Relaxed point defects in LiZn8Al21Te40 (P-4)

Each is one defect in a periodic cell, named by the atoms that it adds and removes. Nearby atoms may have rearranged, and its site needn't be the most stable one. Unless it was free, the lattice is the bulk crystal's, which may come from another functional.

Li in place of one Te atom (Al21Li2Te39Zn8, charge -2, atomic moments summing to 0.4 μB), relaxed in r2SCAN:
70
Lattice="0 0 11.9059 13.5371 0 0 0 13.5371 0" pbc="T T T"
Al 4.07 1.371 0.019
Zn 10.793 8.279 0.027
Zn 5.365 10.844 0.019
Al 6.692 6.816 0.055
Te 0.628 4.822 1.531
Te 12.902 8.788 1.545
Te 11.38 12.957 1.501
Te 2.135 0.633 1.58
Te 6.081 2.15 1.569
Te 10.165 3.314 1.558
Te 4.747 5.991 1.621
Te 8.737 7.517 1.566
Te 3.278 10.223 1.562
Te 7.445 11.456 1.551
Al 1.402 2.716 2.944
Al 12.155 10.925 2.922
Al 6.758 0.021 2.973
Al 9.5 5.428 3
Al 4.074 8.147 3.002
Te 11.69 6.159 4.244
Te 12.807 2.002 4.345
Te 10.116 10.153 4.342
Te 8.833 0.773 4.421
Te 3.461 3.481 4.402
Te 1.956 7.427 4.393
Te 6.193 8.867 4.386
Te 0.735 11.59 4.378
Te 4.657 12.839 4.394
Te 7.508 5.067 4.703
Zn 12.236 4.126 5.848
Al 13.524 0.026 5.946
Zn 4.035 1.385 5.936
Al 8.049 2.8 5.931
Al 10.548 7.958 5.879
Al 5.447 10.836 5.924
Zn 9.435 12.151 5.948
Al 2.742 5.473 5.998
Zn 1.263 9.488 5.962
Al 7.957 7.539 6.383
Te 10.123 3.5 7.435
Te 12.652 8.825 7.424
Te 1.977 0.758 7.518
Te 6.116 1.97 7.523
Te 0.713 4.673 7.503
Te 4.756 6.196 7.455
Te 3.418 10.093 7.455
Te 7.47 11.3 7.539
Te 11.514 12.852 7.506
Li 9.316 6.015 8.635
Al 8.021 8.875 8.757
Al 5.324 4.119 8.857
Al 13.529 6.821 8.852
Al 2.685 12.154 8.918
Al 10.834 1.421 8.95
Te 0.584 11.415 10.246
Te 8.7 0.638 10.285
Te 12.908 2.171 10.3
Te 3.295 3.341 10.342
Te 2.098 7.482 10.289
Te 10.044 10.128 10.255
Te 4.802 12.915 10.328
Te 7.425 4.807 10.366
Te 11.473 6.162 10.401
Te 5.899 8.737 10.403
Al 1.332 9.493 11.824
Li 0.01 0.005 11.864
Zn 8.141 2.675 11.877
Al 12.154 4.063 11.89
Zn 2.707 5.433 11.88
Al 9.444 12.139 11.861

Zn in place of one Te atom (Al21LiTe39Zn9, charge +2), relaxed in r2SCAN:
70
Lattice="0 0 11.9059 13.5371 0 0 0 13.5371 0" pbc="T T T"
Zn 5.416 10.79 0.04
Zn 2.68 5.362 0.056
Te 12.894 8.705 1.546
Te 6.051 2.187 1.553
Te 10.209 3.316 1.58
Te 0.735 4.43 1.579
Te 4.768 6.049 1.563
Te 8.742 7.573 1.55
Te 3.278 10.321 1.553
Te 7.467 11.432 1.561
Te 11.378 12.957 1.602
Al 6.787 0.027 2.908
Al 9.511 5.467 2.917
Al 3.99 8.158 2.927
Al 12.091 10.83 2.879
Zn 2.206 13.404 3.037
Al 1.439 2.3 3.059
Te 1.894 7.407 4.31
Te 6.146 8.87 4.334
Te 8.851 0.767 4.354
Te 12.729 1.977 4.419
Te 3.474 3.418 4.374
Te 7.369 4.733 4.359
Te 11.604 6.128 4.362
Te 10.055 10.107 4.385
Te 0.641 11.573 4.418
Te 4.664 12.917 4.395
Al 2.646 5.419 5.87
Al 6.767 6.803 5.906
Al 10.858 8.12 5.904
Zn 9.476 12.21 5.917
Al 13.425 0.042 6.026
Zn 4.028 1.453 6.032
Al 8.13 2.72 5.964
Zn 12.184 4.068 5.965
Zn 1.343 9.41 5.95
Al 5.363 10.834 5.953
Te 4.68 6.227 7.445
Te 1.949 0.748 7.523
Te 6.148 1.986 7.537
Te 10.091 3.498 7.513
Te 0.744 4.67 7.517
Te 8.808 7.395 7.494
Te 12.794 8.885 7.523
Te 3.401 10.051 7.488
Te 7.367 11.611 7.461
Te 11.48 12.765 7.57
Al 10.819 1.393 8.936
Al 5.476 4.131 8.88
Al 13.534 6.769 8.939
Al 8.061 9.533 8.94
Al 2.614 12.149 8.891
Te 3.336 3.354 10.242
Te 8.694 0.656 10.333
Te 12.922 2.125 10.274
Te 7.55 4.845 10.322
Te 5.961 8.757 10.328
Te 10.195 10.221 10.31
Te 0.595 11.422 10.328
Te 4.81 12.781 10.265
Te 11.437 6.063 10.364
Te 2.118 7.42 10.372
Al 4.658 1.492 11.43
Zn 8.208 2.766 11.863
Al 12.197 4.025 11.873
Al 6.76 6.799 11.904
Zn 10.822 8.154 11.875
Al 1.323 9.46 11.853
Al 9.471 12.208 11.903
Li 13.433 13.531 11.865

Zn in place of one Te atom (Al21LiTe39Zn9, charge -4), loosely relaxed in r2SCAN:
70
Lattice="0 0 11.9059 13.5371 0 0 0 13.5371 0" pbc="T T T"
Al 4.061 1.357 0.016
Al 9.481 12.133 0.005
Te 10.199 3.313 1.538
Te 3.283 10.229 1.527
Te 2.105 0.648 1.573
Te 6.063 2.135 1.558
Te 0.614 4.823 1.55
Te 4.764 6.046 1.574
Te 8.744 7.496 1.556
Te 12.875 8.763 1.557
Te 7.443 11.446 1.564
Te 11.391 12.939 1.587
Al 6.758 0.013 2.967
Al 1.377 2.718 2.962
Al 9.498 5.405 3.005
Al 4.052 8.172 3.001
Al 12.078 10.862 3
Te 8.848 0.749 4.388
Te 12.802 2.01 4.388
Te 3.446 3.474 4.405
Te 7.379 4.801 4.428
Te 11.532 6.218 4.401
Te 1.933 7.42 4.386
Te 6.138 8.832 4.398
Te 0.717 11.558 4.378
Te 4.646 12.84 4.369
Te 10.09 10.058 4.451
Zn 4.04 1.369 5.936
Al 8.064 2.762 5.895
Zn 12.154 4.153 5.876
Al 5.471 10.846 5.916
Zn 9.384 12.12 5.907
Al 13.512 13.532 5.948
Al 2.711 5.467 5.996
Zn 1.265 9.474 6
Al 10.198 7.918 6.348
Al 7.665 7.097 6.496
Te 4.758 6.183 7.439
Te 12.7 8.815 7.444
Te 1.974 0.739 7.515
Te 6.116 1.969 7.514
Te 10.085 3.443 7.473
Te 0.692 4.67 7.504
Te 3.441 10.094 7.458
Te 7.403 11.497 7.534
Te 11.51 12.788 7.486
Zn 9.233 6.443 8.298
Al 8.323 8.927 8.376
Al 10.823 1.361 8.916
Al 5.38 4.119 8.874
Al 13.522 6.829 8.865
Al 2.691 12.138 8.925
Te 8.72 0.626 10.334
Te 12.894 2.14 10.289
Te 3.317 3.349 10.34
Te 2.1 7.478 10.314
Te 6.095 8.789 10.29
Te 10.125 10.214 10.281
Te 0.59 11.423 10.264
Te 4.794 12.904 10.34
Te 7.477 4.799 10.362
Te 11.433 6.131 10.359
Al 1.306 9.487 11.845
Zn 8.136 2.698 11.883
Al 12.162 4.072 11.858
Zn 2.702 5.432 11.903
Al 6.722 6.864 11.884
Zn 10.776 8.278 11.886
Zn 5.407 10.76 11.872
Li 13.506 13.532 11.885

Zn in place of one Te atom (Al21LiTe39Zn9, charge +1, atomic moments summing to 0.4 μB), relaxed in r2SCAN:
70
Lattice="0 0 11.9059 13.5371 0 0 0 13.5371 0" pbc="T T T"
Al 4.177 1.216 0.022
Zn 2.695 5.321 0.012
Al 9.44 12.182 0.024
Te 8.742 7.549 1.548
Te 12.889 8.708 1.547
Te 3.311 10.25 1.543
Te 6.118 2.153 1.553
Te 10.205 3.313 1.583
Te 0.676 4.629 1.587
Te 4.773 5.997 1.555
Te 7.438 11.417 1.574
Te 11.357 12.93 1.614
Zn 2.777 0.651 2.121
Al 6.814 0.041 2.937
Al 9.497 5.451 2.936
Al 4.001 8.104 2.913
Al 12.135 10.833 2.929
Al 1.365 2.573 3.115
Te 6.139 8.829 4.346
Te 0.72 11.608 4.324
Te 4.618 12.936 4.291
Te 8.883 0.754 4.393
Te 12.731 1.965 4.438
Te 3.476 3.475 4.435
Te 7.353 4.72 4.386
Te 11.594 6.123 4.377
Te 1.913 7.424 4.355
Te 10.061 10.102 4.391
Al 2.654 5.464 5.943
Al 10.849 8.12 5.916
Zn 1.297 9.523 5.897
Al 5.338 10.86 5.891
Zn 9.495 12.198 5.944
Zn 4.021 1.409 6.006
Al 8.11 2.698 5.99
Zn 12.173 4.063 5.984
Al 6.744 6.776 5.955
Al 13.497 13.52 5.987
Te 3.407 10.047 7.444
Te 7.347 11.601 7.44
Te 1.967 0.727 7.536
Te 6.126 1.938 7.541
Te 10.081 3.486 7.531
Te 0.732 4.661 7.536
Te 4.697 6.154 7.542
Te 8.805 7.386 7.511
Te 12.793 8.88 7.516
Te 11.524 12.771 7.559
Al 10.835 1.382 8.947
Al 13.53 6.771 8.94
Al 8.042 9.527 8.932
Al 2.707 12.134 8.911
Al 5.422 4.003 9.006
Te 8.712 0.628 10.329
Te 12.93 2.146 10.293
Te 7.54 4.797 10.34
Te 5.961 8.734 10.325
Te 10.178 10.222 10.306
Te 0.661 11.38 10.311
Te 4.867 12.834 10.273
Te 3.308 3.227 10.389
Te 11.42 6.074 10.356
Te 2.122 7.406 10.358
Li 13.272 13.441 11.733
Zn 8.189 2.71 11.874
Al 12.178 4.052 11.886
Al 6.758 6.77 11.9
Zn 10.82 8.163 11.876
Al 1.346 9.428 11.869
Zn 5.394 10.806 11.891

Zn in place of one Te atom (Al21LiTe39Zn9, charge -3, atomic moments summing to 0.4 μB), loosely relaxed in r2SCAN:
70
Lattice="0 0 11.9059 13.5371 0 0 0 13.5371 0" pbc="T T T"
Al 4.069 1.369 0.02
Al 6.717 6.813 0.005
Te 10.184 3.286 1.539
Te 0.628 4.806 1.546
Te 12.864 8.75 1.546
Te 3.268 10.217 1.539
Te 2.12 0.639 1.572
Te 6.078 2.146 1.56
Te 4.757 6.015 1.591
Te 8.738 7.494 1.559
Te 7.437 11.444 1.558
Te 11.366 12.905 1.556
Al 6.762 0.019 2.97
Al 1.393 2.705 2.966
Al 9.495 5.388 2.983
Al 4.047 8.153 2.997
Al 12.074 10.846 2.985
Te 11.61 6.157 4.324
Te 8.847 0.734 4.414
Te 12.801 1.987 4.37
Te 3.457 3.469 4.411
Te 1.933 7.413 4.39
Te 6.14 8.865 4.376
Te 10.076 10.039 4.449
Te 0.701 11.554 4.366
Te 4.641 12.848 4.37
Te 7.437 4.897 4.525
Zn 4.043 1.372 5.946
Al 8.077 2.773 5.911
Zn 12.187 4.108 5.883
Al 5.428 10.847 5.913
Zn 9.396 12.102 5.947
Al 13.51 13.526 5.945
Al 2.735 5.468 5.999
Zn 1.242 9.473 5.975
Al 10.395 7.814 6.126
Al 7.761 7.327 6.456
Te 4.779 6.195 7.44
Te 12.666 8.795 7.435
Te 1.968 0.737 7.511
Te 6.126 1.97 7.515
Te 10.099 3.484 7.474
Te 0.712 4.661 7.506
Te 3.407 10.082 7.456
Te 7.384 11.451 7.549
Te 11.507 12.806 7.499
Zn 9.382 6.67 8.321
Al 8.075 8.972 8.623
Al 10.829 1.39 8.92
Al 5.389 4.127 8.866
Al 13.52 6.804 8.868
Al 2.673 12.138 8.922
Te 8.708 0.635 10.303
Te 12.906 2.134 10.294
Te 3.33 3.349 10.331
Te 7.506 4.825 10.323
Te 2.091 7.47 10.304
Te 10.054 10.162 10.253
Te 0.575 11.41 10.264
Te 4.783 12.908 10.333
Te 11.446 6.113 10.378
Te 5.964 8.756 10.357
Al 1.301 9.476 11.839
Zn 8.134 2.706 11.856
Al 12.169 4.043 11.877
Zn 2.705 5.422 11.892
Zn 10.771 8.252 11.888
Zn 5.373 10.816 11.905
Al 9.443 12.138 11.878
Li 13.512 13.523 11.892

Al in place of one Te atom (Al22LiTe39Zn8, charge +1), loosely relaxed in r2SCAN:
70
Lattice="0 0 11.9059 13.5371 0 0 0 13.5371 0" pbc="T T T"
Al 12.216 4.118 0.046
Zn 2.71 5.422 0.03
Al 6.804 6.77 0.023
Zn 10.887 8.116 0.034
Zn 8.08 2.7 0.053
Al 1.411 9.515 0.125
Al 9.402 12.171 0.163
Al 1.487 0.825 0.552
Te 5.946 2.071 1.525
Te 11.469 12.929 1.53
Te 10.203 3.322 1.587
Te 0.66 4.764 1.626
Te 4.828 5.98 1.588
Te 8.784 7.56 1.588
Te 12.932 8.735 1.613
Te 3.427 10.233 1.644
Te 7.42 11.409 1.659
Al 1.108 2.345 2.746
Al 6.725 0.038 2.999
Al 9.543 5.455 2.965
Al 4.111 8.082 2.979
Al 12.183 10.881 2.969
Te 3.282 3.259 4.228
Te 8.883 0.746 4.378
Te 7.424 4.698 4.418
Te 11.628 6.146 4.422
Te 1.989 7.419 4.375
Te 6.216 8.865 4.43
Te 10.107 10.145 4.429
Te 0.776 11.604 4.374
Te 4.632 12.826 4.416
Te 12.668 1.94 4.475
Al 2.676 5.306 5.8
Zn 4.044 1.399 5.946
Zn 1.371 9.516 5.936
Al 0.044 0.013 6.003
Al 8.182 2.677 6.023
Zn 12.244 4.062 5.993
Al 6.812 6.782 5.952
Al 10.9 8.16 5.955
Al 5.404 10.877 6.018
Zn 9.513 12.225 5.976
Te 4.702 6.146 7.406
Te 6.146 1.991 7.517
Te 0.784 4.681 7.535
Te 8.867 7.391 7.539
Te 7.443 11.605 7.527
Te 2.02 0.78 7.575
Te 10.163 3.499 7.596
Te 12.853 8.928 7.565
Te 3.413 10.08 7.564
Te 11.598 12.804 7.613
Al 5.52 4.116 8.935
Al 0.058 6.8 8.948
Al 10.945 1.421 9
Al 8.116 9.521 8.975
Al 2.862 12.25 8.968
Te 5.051 12.923 10.24
Te 3.404 3.461 10.269
Te 11.47 6.074 10.336
Te 8.83 0.645 10.398
Te 7.613 4.81 10.365
Te 2.13 7.564 10.396
Te 6.025 8.749 10.357
Te 10.213 10.219 10.426
Te 13.109 2.082 10.52
Li 12.001 12.726 10.659
Te 1.03 11.91 10.892
Al 3.957 1.284 11.746
Zn 5.42 10.872 11.886

Al in place of one Te atom (Al22LiTe39Zn8, charge +3), relaxed in r2SCAN:
70
Lattice="0 0 11.9059 13.5371 0 0 0 13.5371 0" pbc="T T T"
Zn 2.709 5.417 0.01
Te 0.661 4.639 1.522
Te 8.752 7.577 1.548
Te 12.907 8.709 1.547
Te 3.331 10.316 1.495
Te 6.063 2.159 1.604
Te 10.178 3.312 1.571
Te 4.766 6.105 1.557
Te 7.479 11.415 1.567
Te 11.367 12.978 1.604
Al 2.619 12.933 2.554
Al 6.853 0.027 2.914
Al 9.496 5.465 2.917
Al 12.123 10.853 2.852
Al 4.034 8.166 2.998
Al 1.331 2.733 3.143
Te 11.606 6.139 4.337
Te 1.913 7.427 4.325
Te 0.747 11.623 4.325
Te 8.884 0.77 4.386
Te 12.734 1.964 4.374
Te 3.517 3.441 4.359
Te 7.353 4.735 4.368
Te 6.202 8.848 4.371
Te 10.104 10.131 4.381
Te 4.716 12.901 4.411
Al 2.663 5.448 5.903
Al 10.866 8.125 5.894
Zn 1.375 9.455 5.943
Zn 9.504 12.214 5.934
Al 13.515 0.055 5.996
Zn 4.017 1.457 6.042
Al 8.102 2.722 5.97
Zn 12.179 4.107 5.955
Al 6.774 6.766 5.965
Al 5.405 10.793 5.988
Te 1.972 0.774 7.545
Te 6.128 1.951 7.547
Te 10.091 3.501 7.484
Te 0.748 4.669 7.509
Te 4.687 6.15 7.51
Te 8.834 7.393 7.508
Te 12.807 8.918 7.489
Te 3.425 10.054 7.505
Te 7.386 11.623 7.489
Te 11.545 12.796 7.527
Al 10.829 1.41 8.92
Al 0.005 6.798 8.91
Al 8.09 9.531 8.943
Al 2.662 12.158 8.907
Al 5.414 4.02 8.998
Te 12.926 2.191 10.246
Te 8.705 0.642 10.314
Te 7.521 4.811 10.338
Te 11.424 6.113 10.322
Te 2.131 7.465 10.34
Te 5.973 8.753 10.305
Te 10.223 10.237 10.3
Te 0.605 11.426 10.288
Te 4.798 12.876 10.323
Te 3.261 3.285 10.4
Li 13.218 13.499 11.679
Al 12.115 4.064 11.836
Al 1.283 9.474 11.823
Al 4.243 1.331 11.87
Zn 8.16 2.721 11.856
Al 6.78 6.805 11.897
Zn 10.822 8.174 11.869
Zn 5.488 10.835 11.859
Al 9.47 12.204 11.899

Al in place of one Te atom (Al22LiTe39Zn8, charge -3), loosely relaxed in r2SCAN:
70
Lattice="0 0 11.9059 13.5371 0 0 0 13.5371 0" pbc="T T T"
Al 4.063 1.362 0.019
Al 9.469 12.141 0.004
Te 10.203 3.31 1.548
Te 8.748 7.516 1.538
Te 2.116 0.64 1.576
Te 6.067 2.127 1.569
Te 0.622 4.818 1.559
Te 4.774 6.023 1.564
Te 12.879 8.746 1.558
Te 3.305 10.214 1.554
Te 7.442 11.441 1.566
Te 11.376 12.914 1.599
Al 6.762 0.009 2.977
Al 1.384 2.708 2.963
Al 9.502 5.421 2.97
Al 4.066 8.133 2.995
Al 12.082 10.837 3.001
Te 8.851 0.753 4.401
Te 12.801 2.011 4.385
Te 3.458 3.459 4.407
Te 7.382 4.822 4.419
Te 11.537 6.217 4.386
Te 1.946 7.418 4.384
Te 6.17 8.826 4.413
Te 0.711 11.557 4.371
Te 4.652 12.822 4.381
Te 10.057 10.058 4.453
Zn 4.037 1.357 5.948
Al 8.076 2.77 5.914
Zn 12.17 4.147 5.882
Al 5.458 10.842 5.941
Zn 9.417 12.137 5.932
Al 13.514 13.535 5.945
Al 2.718 5.458 5.978
Zn 1.274 9.482 5.986
Al 10.293 7.927 6.243
Al 7.452 7.036 6.338
Te 4.77 6.183 7.445
Te 12.71 8.826 7.435
Te 1.974 0.731 7.519
Te 6.123 1.971 7.513
Te 10.097 3.455 7.479
Te 0.71 4.677 7.506
Te 3.434 10.082 7.47
Te 7.419 11.469 7.544
Te 11.526 12.785 7.499
Al 9.128 6.626 8.155
Al 8.24 9.017 8.546
Al 10.829 1.364 8.92
Al 5.401 4.109 8.892
Al 13.519 6.83 8.866
Al 2.69 12.138 8.937
Te 8.719 0.63 10.334
Te 12.897 2.14 10.297
Te 3.322 3.35 10.333
Te 11.429 6.119 10.349
Te 2.098 7.473 10.316
Te 6.045 8.786 10.304
Te 10.134 10.217 10.278
Te 0.6 11.417 10.292
Te 4.8 12.91 10.34
Te 7.499 4.793 10.366
Zn 8.139 2.687 11.899
Al 12.17 4.073 11.864
Zn 2.693 5.425 11.898
Al 6.729 6.847 11.882
Zn 10.796 8.262 11.87
Al 1.323 9.477 11.86
Zn 5.398 10.79 11.883
Li 13.502 13.534 11.902

Al in place of one Te atom (Al22LiTe39Zn8, charge +2, atomic moments summing to 0.4 μB), loosely relaxed in r2SCAN:
70
Lattice="0 0 11.9059 13.5371 0 0 0 13.5371 0" pbc="T T T"
Zn 8.104 2.708 0.041
Al 12.185 4.128 0.047
Zn 2.729 5.476 0.023
Al 6.804 6.774 0.022
Zn 10.884 8.115 0.038
Zn 5.443 10.836 0.012
Al 1.419 9.51 0.133
Al 9.423 12.178 0.158
Al 1.309 0.805 0.444
Te 11.518 12.931 1.517
Te 5.976 2.082 1.568
Te 10.2 3.316 1.602
Te 0.664 4.787 1.599
Te 4.83 5.984 1.588
Te 8.781 7.561 1.588
Te 12.935 8.732 1.609
Te 3.431 10.231 1.655
Te 7.45 11.409 1.668
Al 1.209 2.49 2.799
Al 6.744 0.018 3.024
Al 9.531 5.459 2.972
Al 4.105 8.077 2.992
Al 12.19 10.874 2.979
Te 3.359 3.291 4.244
Te 8.899 0.745 4.39
Te 12.728 1.932 4.412
Te 7.416 4.7 4.433
Te 11.628 6.148 4.409
Te 1.979 7.413 4.381
Te 6.212 8.85 4.441
Te 10.102 10.146 4.427
Te 0.795 11.59 4.366
Te 4.629 12.814 4.407
Al 2.674 5.326 5.826
Zn 4.064 1.376 5.947
Zn 1.362 9.507 5.942
Al 0.062 0.002 5.981
Al 8.178 2.677 6.027
Zn 12.25 4.061 5.958
Al 6.808 6.776 5.977
Al 10.897 8.16 5.953
Al 5.403 10.869 6.017
Zn 9.489 12.214 5.985
Te 4.693 6.133 7.441
Te 6.151 1.959 7.53
Te 0.774 4.669 7.533
Te 8.869 7.395 7.546
Te 2.022 0.796 7.558
Te 10.181 3.495 7.574
Te 12.846 8.928 7.566
Te 3.414 10.079 7.564
Te 7.417 11.617 7.552
Te 11.602 12.807 7.584
Al 5.505 4.077 8.944
Al 0.047 6.798 8.943
Al 2.857 12.257 8.934
Al 10.911 1.402 8.974
Al 8.109 9.523 8.976
Te 3.359 3.442 10.307
Te 11.458 6.075 10.333
Te 4.99 12.935 10.324
Te 8.814 0.639 10.396
Te 7.591 4.798 10.363
Te 2.13 7.581 10.373
Te 6.016 8.748 10.355
Te 10.209 10.215 10.428
Te 13.088 2.103 10.5
Li 11.982 12.648 10.598
Te 1.014 11.892 10.833
Al 4.024 1.35 11.807

Al in place of one Te atom (Al22LiTe39Zn8, charge -2, atomic moments summing to 0.3 μB), relaxed in r2SCAN:
70
Lattice="0 0 11.9059 13.5371 0 0 0 13.5371 0" pbc="T T T"
Al 4.07 1.349 0.026
Zn 5.384 10.853 0.052
Al 9.482 12.222 0.061
Te 10.206 3.331 1.518
Te 0.633 4.813 1.534
Te 8.754 7.538 1.547
Te 2.127 0.613 1.574
Te 6.076 2.127 1.554
Te 4.78 5.993 1.56
Te 12.909 8.74 1.566
Te 3.304 10.22 1.594
Te 7.467 11.443 1.599
Te 11.421 12.95 1.623
Al 1.377 2.691 2.933
Al 9.509 5.43 2.943
Al 6.782 0.021 2.984
Al 4.063 8.105 2.967
Al 12.128 10.847 2.984
Te 7.348 4.686 4.32
Te 11.639 6.124 4.293
Te 8.887 0.717 4.406
Te 12.812 1.988 4.38
Te 3.455 3.43 4.39
Te 1.948 7.41 4.368
Te 6.177 8.767 4.414
Te 10.113 10.037 4.448
Te 0.741 11.563 4.377
Te 4.693 12.788 4.397
Zn 4.043 1.331 5.949
Al 8.104 2.712 5.927
Zn 12.163 4.085 5.895
Al 2.658 5.411 5.929
Zn 1.378 9.498 5.953
Al 5.503 10.818 5.974
Zn 9.48 12.116 5.961
Al 0.001 13.534 5.954
Al 6.994 6.729 6.127
Al 10.739 7.948 6.072
Te 1.994 0.725 7.531
Te 6.131 1.955 7.511
Te 10.068 3.529 7.473
Te 0.696 4.662 7.508
Te 4.671 6.147 7.469
Te 12.851 8.88 7.459
Te 3.481 10.072 7.489
Te 11.546 12.825 7.523
Te 7.45 11.509 7.568
Al 8.922 7.215 7.668
Al 10.818 1.426 8.907
Al 5.418 4.069 8.919
Al 0.003 6.816 8.891
Al 8.177 9.266 8.932
Al 2.716 12.135 8.946
Te 8.723 0.658 10.336
Te 12.892 2.172 10.277
Te 3.33 3.33 10.333
Te 7.519 4.847 10.311
Te 11.406 6.151 10.303
Te 2.117 7.464 10.331
Te 0.63 11.411 10.301
Te 4.825 12.908 10.347
Te 5.975 8.811 10.399
Te 10.201 10.281 10.371
Al 12.167 4.121 11.826
Li 13.516 0.024 11.877
Zn 8.13 2.745 11.864
Zn 2.702 5.399 11.891
Al 6.741 6.821 11.902
Zn 10.834 8.23 11.891
Al 1.347 9.474 11.87

Zn in place of one Li atom (Al42LiTe80Zn17, charge +1), relaxed in r2SCAN:
140
Lattice="0 13.5371 -11.9059 13.5371 0 -11.9059 -13.5371 0 -11.9059" pbc="T T T"
Te 0.743 11.559 -31.322
Zn 1.343 9.498 -29.748
Zn -4.024 12.207 -29.749
Te -0.748 8.883 -28.189
Te 3.442 10.062 -28.2
Te -6.122 11.593 -28.192
Te -1.986 12.806 -28.167
Al 0.003 6.772 -26.787
Al -5.445 9.505 -26.745
Al 2.695 12.145 -26.746
Te -2.11 6.044 -25.388
Te 2.12 7.455 -25.38
Te 5.993 8.76 -25.363
Te -3.315 10.2 -25.386
Te 0.606 11.396 -25.412
Te -8.722 12.903 -25.38
Te 4.823 12.918 -25.373
Al -1.353 4.066 -23.811
Zn 2.697 5.39 -23.821
Zn -2.675 8.139 -23.825
Al 1.357 9.477 -23.848
Zn -8.146 10.84 -23.803
Zn 5.398 10.861 -23.799
Al -4.06 12.18 -23.775
Al 9.472 12.184 -23.812
Te -4.776 7.544 -22.262
Te -0.618 8.714 -22.25
Te 2.081 0.596 -22.246
Te -3.329 3.315 -22.227
Te 0.633 4.815 -22.244
Te 4.788 5.984 -22.249
Te 8.75 7.555 -22.249
Te -10.208 10.222 -22.228
Te 3.337 10.222 -22.237
Te -6.082 11.417 -22.243
Te 7.493 11.429 -22.236
Te -2.141 12.931 -22.212
Te 11.456 12.941 -22.245
Al -4.03 5.453 -20.864
Al -9.507 8.083 -20.864
Al 4.031 8.092 -20.878
Al -1.393 10.842 -20.878
Al 1.349 2.702 -20.84
Al 12.187 10.834 -20.841
Al -6.766 13.533 -20.836
Te 0.732 11.55 -19.457
Te -4.663 0.732 -19.428
Te -0.745 1.977 -19.417
Te 3.461 3.413 -19.425
Te -6.171 4.713 -19.431
Te 7.375 4.709 -19.421
Te -1.938 6.125 -19.418
Te -11.599 7.411 -19.418
Te 1.942 7.414 -19.432
Te -7.366 8.823 -19.43
Te 6.16 8.826 -19.419
Te -3.476 10.094 -19.425
Te 10.075 10.123 -19.427
Te -8.874 12.803 -19.429
Te 4.654 12.789 -19.435
Al -10.85 5.41 -17.886
Al 2.678 5.414 -17.898
Al -6.768 6.768 -17.859
Al 6.769 6.768 -17.859
Al -2.687 8.127 -17.887
Al 10.859 8.124 -17.898
Zn 1.331 9.513 -17.875
Zn -4.038 12.194 -17.876
Al 0.001 0 -17.828
Zn 4.024 1.33 -17.844
Al -5.41 2.687 -17.831
Al 8.123 2.678 -17.821
Zn -1.343 4.039 -17.842
Al -8.126 10.849 -17.831
Al 5.414 10.859 -17.82
Te 1.987 0.733 -16.26
Te -7.412 1.939 -16.3
Te 6.122 1.944 -16.288
Te -3.442 3.476 -16.294
Te 10.123 3.462 -16.292
Te -12.806 4.664 -16.29
Te 0.748 4.654 -16.284
Te -8.824 6.171 -16.287
Te 4.71 6.16 -16.298
Te -4.713 7.366 -16.287
Te 8.829 7.378 -16.299
Te -0.733 8.875 -16.29
Te 3.414 10.075 -16.293
Te -6.125 11.599 -16.3
Te -1.978 12.794 -16.302
Al 10.833 1.349 -14.878
Al -8.084 4.03 -14.853
Al -0.004 6.765 -14.883
Al -5.453 9.507 -14.854
Al 2.702 12.187 -14.879
Al -2.695 1.393 -14.84
Al 5.446 4.031 -14.839
Te -4.823 0.618 -13.467
Te 8.72 0.632 -13.475
Te -0.606 2.14 -13.505
Te 12.941 2.08 -13.471
Te -10.223 3.329 -13.49
Te 3.314 3.336 -13.482
Te -5.993 4.776 -13.455
Te 7.554 4.787 -13.468
Te -2.12 6.082 -13.475
Te 2.108 7.492 -13.483
Te 5.982 8.748 -13.47
Te -3.315 10.208 -13.49
Te 0.595 11.454 -13.474
Li 0 0 -11.906
Al -9.471 1.353 -11.906
Al 4.06 1.357 -11.87
Zn -5.398 2.675 -11.892
Zn 8.147 2.696 -11.896
Al -1.357 4.061 -11.942
Zn 2.676 5.398 -11.92
Al -6.768 6.769 -11.905
Al 6.769 6.768 -11.907
Zn -2.696 8.146 -11.916
Al 1.353 9.471 -11.906
Te 4.777 5.993 -10.356
Te 2.14 0.606 -10.306
Te -7.493 2.109 -10.329
Te 6.082 2.119 -10.338
Te -3.336 3.315 -10.331
Te 0.62 4.823 -10.346
Te -0.633 8.722 -10.339
Al 1.392 2.695 -8.972
Al -4.032 5.445 -8.973
Al 6.766 0.003 -8.93
Te -0.734 1.986 -7.553
Te -4.655 0.747 -7.528
Te 3.476 3.441 -7.517
Te -1.944 6.122 -7.525
Al 0 0.001 -5.984
Zn 4.039 1.342 -5.97
Zn -1.331 4.023 -5.969
Te 1.978 0.745 -4.395
Zn 0 -0.001 0
